Relaxed structures: Re(0001) on LaInO3(010) (orthorhombic perovskite structure)

The metal film is strained to fit the substrate, and the learned potential PET-MAD placed it. DFT then relaxed the substrate's upper half and the film's two nearest planes, with the rest of the film rigid.

The interface (12 In, 12 La, 36 O and 60 Re atoms), relaxed in r2SCAN+rVV10:
120
Lattice="5.7177 5.9343 0 -11.4354 5.9343 0 0 0 27.9613" pbc="T T F"
O -0.464 2.926 5.5
O -6.182 8.86 5.5
O -0.464 8.86 5.5
In -2.183 3.73 5.789
In 3.535 3.73 5.789
In -2.183 9.665 5.789
O -9.397 4.928 6.156
O -3.679 4.928 6.156
O 2.039 4.928 6.156
La -5.233 3.444 7.538
La 0.484 3.444 7.538
La -5.233 9.379 7.538
O -2.597 2.696 7.614
O -8.315 8.63 7.614
O -2.597 8.63 7.614
O -6.4 5.474 7.747
O -0.682 5.474 7.747
O 5.035 5.474 7.747
La -8.523 6.284 7.884
La -2.805 6.284 7.884
La 2.913 6.284 7.884
O 1.119 1.79 9.297
O -3.978 4.758 9.297
O 1.74 4.758 9.297
O -4.599 7.725 9.297
O 1.119 7.725 9.297
O -3.978 10.692 9.297
In -5.708 5.929 9.747
In -2.866 2.95 9.826
In 2.865 2.984 9.836
In -11.406 5.924 9.754
In 0.017 5.914 9.764
In -2.897 8.9 9.87
O -1.729 1.159 10.315
O -7.469 7.107 10.283
O -1.751 7.091 10.308
O -1.167 4.167 10.394
O -6.881 4.152 10.455
O -6.859 10.127 10.466
O -10.592 6.355 11.727
La -0.014 2.709 11.823
O -3.652 3.292 11.784
O 2.166 3.38 11.828
O -5.074 6.206 11.794
O -3.739 9.395 11.808
La -8.318 5.497 11.902
La -2.746 5.46 11.891
O 0.665 6.119 11.876
La -0.045 8.455 11.872
La 3.156 5.518 11.997
La -5.83 8.586 11.977
O -1.323 1.354 13.546
O -2.585 7.322 13.541
O -6.667 10.258 13.492
O -1.36 4.353 13.572
O -6.634 3.735 13.662
In -5.467 5.542 13.715
In -10.922 5.809 13.668
O -7.265 6.699 13.745
In 0.563 5.346 13.838
Re -2.724 7.318 15.301
Re -1.349 1.586 15.413
Re -1.977 4.384 15.514
Re -0.787 9.248 15.691
Re -7.462 6.194 15.773
Re -6.303 10.573 15.847
Re 2.456 5.645 15.931
Re -3.476 9.993 15.94
Re -3.882 2.45 15.978
Re 0.579 3.534 16.027
Re -4.347 5.197 15.998
Re -10.061 6.761 15.972
Re -5.376 7.96 15.985
Re -8.204 8.804 15.979
Re -0.277 6.55 16.086
Re -2.309 2.872 17.94
Re -7.653 4.463 17.937
Re 4.139 6.006 17.919
Re 0.263 2.002 18.009
Re -5.02 3.668 18.012
Re 2.209 4.029 18.024
Re -0.471 4.84 18.017
Re -3.031 5.691 18.025
Re -5.795 6.413 17.978
Re -8.454 7.185 18.008
Re -1.264 7.71 18.023
Re -3.856 8.391 17.979
Re -6.565 9.182 18.008
Re -4.644 11.115 17.987
Re 1.498 6.814 18.054
Re -1.248 1.673 20.24
Re -3.916 2.464 20.24
Re 0.658 3.651 20.24
Re -2.011 4.442 20.24
Re -4.679 5.233 20.24
Re 2.563 5.629 20.24
Re -7.347 6.025 20.24
Re -0.105 6.42 20.24
Re -10.015 6.816 20.24
Re -2.773 7.211 20.24
Re -5.441 8.003 20.24
Re -8.11 8.794 20.24
Re -0.867 9.19 20.24
Re -3.535 9.981 20.24
Re -6.204 10.772 20.24
Re 0.276 2.068 22.465
Re -2.392 2.86 22.465
Re -5.06 3.651 22.465
Re 2.182 4.046 22.465
Re -7.728 4.442 22.465
Re -0.486 4.838 22.465
Re -3.154 5.629 22.465
Re 4.088 6.024 22.465
Re -5.822 6.42 22.465
Re 1.42 6.816 22.465
Re -8.491 7.211 22.465
Re -1.248 7.607 22.465
Re -3.917 8.398 22.465
Re -6.585 9.189 22.465
Re -4.679 11.168 22.465

The substrate's slab alone (12 In, 12 La and 36 O atoms), relaxed in r2SCAN+rVV10:
60
Lattice="5.7177 5.9343 0 -11.4354 5.9343 0 0 0 27.9613" pbc="T T F"
O -0.464 2.926 5.5
O -6.182 8.86 5.5
O -0.464 8.86 5.5
In -2.183 3.73 5.789
In 3.535 3.73 5.789
In -2.183 9.665 5.789
O -9.397 4.928 6.156
O -3.679 4.928 6.156
O 2.039 4.928 6.156
La -5.233 3.444 7.538
La 0.484 3.444 7.538
La -5.233 9.379 7.538
O -2.597 2.696 7.614
O -8.315 8.63 7.614
O -2.597 8.63 7.614
O -6.4 5.474 7.747
O -0.682 5.474 7.747
O 5.035 5.474 7.747
La -8.523 6.284 7.884
La -2.805 6.284 7.884
La 2.913 6.284 7.884
O 1.119 1.79 9.297
O -3.978 4.758 9.297
O 1.74 4.758 9.297
O -4.599 7.725 9.297
O 1.119 7.725 9.297
O -3.978 10.692 9.297
In -2.826 2.974 9.821
In -5.721 5.928 9.763
In -0.004 5.929 9.762
In -8.546 8.907 9.823
In -2.827 8.907 9.823
In -5.722 11.862 9.763
O -1.773 1.132 10.17
O -7.491 7.066 10.171
O -1.775 7.065 10.17
O -6.849 4.194 10.469
O -1.13 4.194 10.465
O -6.849 10.127 10.469
La -8.577 5.596 11.74
La -2.852 5.595 11.743
La 2.859 5.596 11.738
O -3.516 3.312 11.784
O 2.193 3.314 11.784
O -3.523 9.248 11.783
O -10.789 6.202 11.93
O -5.064 6.202 11.929
O 0.649 6.204 11.927
La -0.025 2.635 11.951
La -5.738 8.568 11.954
La -0.017 8.573 11.951
O -1.698 0.922 13.385
O -7.406 6.864 13.374
O -1.688 6.869 13.378
In -5.969 5.615 13.796
In -0.249 5.621 13.797
In -5.975 11.544 13.795
O -5.668 3.724 13.971
O 0.023 3.729 13.964
O -5.67 9.662 13.969

The substrate's slab alone (12 In, 12 La and 36 O atoms), relaxed in r2SCAN+rVV10:
60
Lattice="5.7177 5.9343 0 -11.4354 5.9343 0 0 0 27.9613" pbc="T T F"
O -0.464 2.926 5.5
O -6.182 8.86 5.5
O -0.464 8.86 5.5
In -2.183 3.73 5.789
In 3.535 3.73 5.789
In -2.183 9.665 5.789
O -9.397 4.928 6.156
O -3.679 4.928 6.156
O 2.039 4.928 6.156
La -5.233 3.444 7.538
La 0.484 3.444 7.538
La -5.233 9.379 7.538
O -2.597 2.696 7.614
O -8.315 8.63 7.614
O -2.597 8.63 7.614
O -6.4 5.474 7.747
O -0.682 5.474 7.747
O 5.035 5.474 7.747
La -8.523 6.284 7.884
La -2.805 6.284 7.884
La 2.913 6.284 7.884
O 1.119 1.79 9.297
O -3.978 4.758 9.297
O 1.74 4.758 9.297
O -4.599 7.725 9.297
O 1.119 7.725 9.297
O -3.978 10.692 9.297
In -2.867 2.963 9.847
In 2.851 2.963 9.847
In -11.41 5.93 9.758
In -5.692 5.93 9.758
In 0.025 5.93 9.758
In -2.867 8.898 9.847
O -1.74 1.147 10.218
O -7.458 7.081 10.218
O -1.74 7.081 10.218
O -6.874 4.205 10.393
O -1.156 4.205 10.393
O -6.874 10.14 10.393
O -3.585 3.338 11.81
O 2.133 3.338 11.81
O -3.585 9.272 11.81
La -0.099 2.653 11.878
La -8.418 5.516 11.857
La -2.701 5.516 11.858
La 3.017 5.516 11.858
O -10.634 6.229 11.916
O -4.916 6.229 11.916
O 0.802 6.229 11.916
La -5.816 8.587 11.878
La -0.099 8.587 11.878
O -1.562 1.124 13.329
O -7.28 7.058 13.329
O -1.562 7.058 13.329
O -6.553 3.986 13.608
O -0.835 3.986 13.608
O -6.553 9.921 13.608
In -5.827 5.784 13.747
In -0.11 5.784 13.747
In -5.827 11.718 13.747

The strained film alone (60 Re atoms), relaxed in r2SCAN+rVV10:
60
Lattice="5.7177 5.9343 0 -11.4354 5.9343 0 0 0 27.9613" pbc="T T F"
Re -1.054 1.536 16.11
Re -3.722 2.327 16.11
Re 0.852 3.514 16.11
Re -1.816 4.305 16.11
Re -4.484 5.096 16.11
Re 2.758 5.492 16.11
Re -7.153 5.888 16.11
Re 0.09 6.283 16.11
Re -9.821 6.679 16.11
Re -2.579 7.075 16.11
Re -5.247 7.866 16.11
Re -7.915 8.657 16.11
Re -0.673 9.053 16.11
Re -3.341 9.844 16.11
Re -6.009 10.635 16.11
Re 0.472 1.927 18.169
Re -2.196 2.719 18.169
Re -4.864 3.51 18.169
Re 2.378 3.905 18.169
Re -7.533 4.301 18.169
Re -0.29 4.697 18.169
Re -2.958 5.488 18.169
Re 4.284 5.883 18.169
Re -5.627 6.279 18.169
Re 1.616 6.675 18.169
Re -8.295 7.07 18.169
Re -1.053 7.466 18.169
Re -3.721 8.257 18.169
Re -6.389 9.048 18.169
Re -4.483 11.027 18.169
Re -1.098 1.528 20.432
Re -3.767 2.319 20.432
Re 0.808 3.506 20.432
Re -1.861 4.297 20.432
Re -4.529 5.089 20.432
Re 2.713 5.484 20.432
Re -7.197 5.88 20.432
Re 0.045 6.275 20.432
Re -9.865 6.671 20.432
Re -2.623 7.067 20.432
Re -5.291 7.858 20.432
Re -7.96 8.649 20.432
Re -0.717 9.045 20.432
Re -3.385 9.836 20.432
Re -6.054 10.627 20.432
Re 0.426 1.924 22.657
Re -2.242 2.715 22.657
Re -4.91 3.506 22.657
Re 2.332 3.902 22.657
Re -7.578 4.297 22.657
Re -0.336 4.693 22.657
Re -3.004 5.484 22.657
Re 4.238 5.88 22.657
Re -5.672 6.276 22.657
Re 1.57 6.671 22.657
Re -8.341 7.067 22.657
Re -1.098 7.462 22.657
Re -3.767 8.253 22.657
Re -6.435 9.045 22.657
Re -4.529 11.023 22.657
